Relaxed surfaces of GeSiO4 (I-4)

Miller indices refer to the conventional cell with roughly a = 5.0 Å, c = 7.5 Å. A slab's termination, or an adsorbate's site, needn't be the most stable one. Unless it was free, the lattice is the bulk crystal's, which may come from another functional.

A (100) slab (5 Ge, 20 O and 5 Si atoms), relaxed in r2SCAN with the first 10 atoms held:
30
Lattice="4.9654 0 0 0 7.4388 0 0 0 26.208" pbc="T T F"
O 1.294 0.963 11.261
O 3.122 2.757 11.81
O 4.326 6.476 11.915
O 1.189 4.682 12.465
Ge 2.483 3.719 13.104
Si 0 5.579 13.104
O 3.777 4.682 13.743
O 0.639 6.476 14.293
O 1.843 2.757 14.398
O 3.671 0.963 14.947
O 3.218 5.107 7.461
O 0.591 4.364 8.031
Si 4.403 5.327 8.605
Ge 2.189 4.239 8.659
O 0.346 6.562 9.169
O 1.927 2.647 9.32
O 3.389 4.873 9.843
O 3.665 0.972 10.006
Ge 4.944 0.022 10.632
Si 2.487 1.866 10.616
Ge 0.022 0.022 15.576
Si 2.478 1.866 15.592
O 1.3 0.972 16.202
O 1.576 4.873 16.365
O 3.038 2.647 16.888
O 4.62 6.562 17.039
Ge 2.776 4.239 17.549
Si 0.563 5.327 17.603
O 4.375 4.364 18.177
O 1.748 5.107 18.747

A (112) slab (5 Ge, 20 O and 5 Si atoms), relaxed in r2SCAN with the first 12 atoms held:
30
Lattice="5.1149 0 0 0 7.0222 0 0 0 26.5666" pbc="T T F"
O 2.322 2.144 11.957
O 4.876 6.559 12.056
O 4.343 3.974 12.621
O 1.687 4.878 12.63
Ge 2.705 3.511 12.955
Si 0.147 5.267 12.955
O 5.027 5.655 14.51
O 2.466 3.048 14.61
O 1.933 0.463 15.174
O 4.392 1.367 15.184
Ge 0.295 0 15.508
Si 2.852 1.756 15.508
O 4.51 6.799 7.24
O 1.376 4.922 7.45
O 4.106 4.021 7.559
Si 4.953 5.474 7.852
Ge 2.531 3.929 8.147
O 2.115 2.946 9.462
O 4.876 5.462 9.529
O 1.659 0.406 10.097
O 4.117 1.334 10.107
Si 2.579 1.683 10.424
Ge 0.004 6.957 10.379
O 4.355 4.117 16.449
O 2.623 2.111 17.101
O 0.066 6.519 17.173
Ge 3.087 3.709 17.626
Si 0.087 4.945 17.598
O 1.62 4.574 17.856
O 4.203 4.436 18.834

A (123) slab (7 Ge, 28 O and 7 Si atoms), relaxed in r2SCAN with the first 14 atoms held:
42
Lattice="5.1149 0 0 -2.4102 10.8383 0 0 0 25.4693" pbc="T T F"
O 3.238 5.277 11.202
Ge 0.295 1.203 11.265
O 3.771 0.832 11.698
Si 0.442 10.335 11.679
O 0.677 2.767 11.913
O -1.098 10.789 11.902
Ge 2.999 5.217 12.92
O 0.827 9.29 12.856
Si 0.442 3.511 13.333
O 1.361 4.845 13.353
O 4.017 3.964 13.557
O 3.381 6.78 13.567
O 0.827 2.466 14.51
Ge 0.589 9.23 14.574
O 1.393 3.012 7.446
O 0.549 8.027 7.85
O 3.963 3.026 8.485
Ge 2.526 3.977 8.454
O 3.023 5.638 8.581
Si 0.403 2.775 8.767
O 0.508 1.34 9.533
Ge 0.324 8.065 9.559
O 1.232 3.879 9.68
Si 2.856 6.372 10.047
O -1.305 7.672 10.063
O 1.346 6.868 10.335
O 0.678 9.621 10.254
Si 3.198 7.507 14.999
O -1.043 8.859 14.997
O 1.658 7.997 15.24
O 0.766 10.834 15.242
O -1.332 6.49 16.12
Ge 0.256 2.543 16.161
Si 2.827 0.779 16.646
O 3.756 2.108 16.572
O 0.175 4.238 16.6
O 1.329 1.388 16.905
Si -0.624 5.515 17.21
O 0.736 10.568 17.819
O 0.559 6.295 18.026
O 3.237 5.144 18.196
Ge 2.001 6.138 19.058

A (123) slab (7 Ge, 28 O and 7 Si atoms), relaxed in r2SCAN with the first 14 atoms held:
42
Lattice="5.1149 0 0 -2.4102 10.8383 0 0 0 25.4693" pbc="T T F"
O 3.238 5.277 11.202
Ge 0.295 1.203 11.265
O 3.771 0.832 11.698
Si 0.442 10.335 11.679
O 0.677 2.767 11.913
O -1.098 10.789 11.902
Ge 2.999 5.217 12.92
O 0.827 9.29 12.856
Si 0.442 3.511 13.333
O 1.361 4.845 13.353
O 4.017 3.964 13.557
O 3.381 6.78 13.567
O 0.827 2.466 14.51
Ge 0.589 9.23 14.574
O 1.382 3.024 7.448
O 0.558 8.03 7.851
O 3.951 3.025 8.492
Ge 2.519 3.983 8.459
O 3.021 5.641 8.582
Si 0.393 2.78 8.77
O 0.506 1.344 9.533
Ge 0.325 8.064 9.56
O 1.219 3.887 9.682
Si 2.855 6.375 10.05
O -1.304 7.673 10.063
O 1.345 6.869 10.34
O 0.677 9.622 10.253
Si 3.197 7.506 14.999
O -1.042 8.858 14.997
O 1.658 7.997 15.242
O 0.763 10.835 15.238
O -1.335 6.49 16.121
Ge 0.266 2.539 16.164
O 3.774 2.091 16.593
O 0.168 4.237 16.592
Si 2.836 0.768 16.65
O 1.342 1.387 16.905
Si -0.648 5.498 17.211
O 0.74 10.558 17.827
O 0.506 6.277 18.068
O 3.188 5.12 18.164
Ge 2.02 6.227 18.994
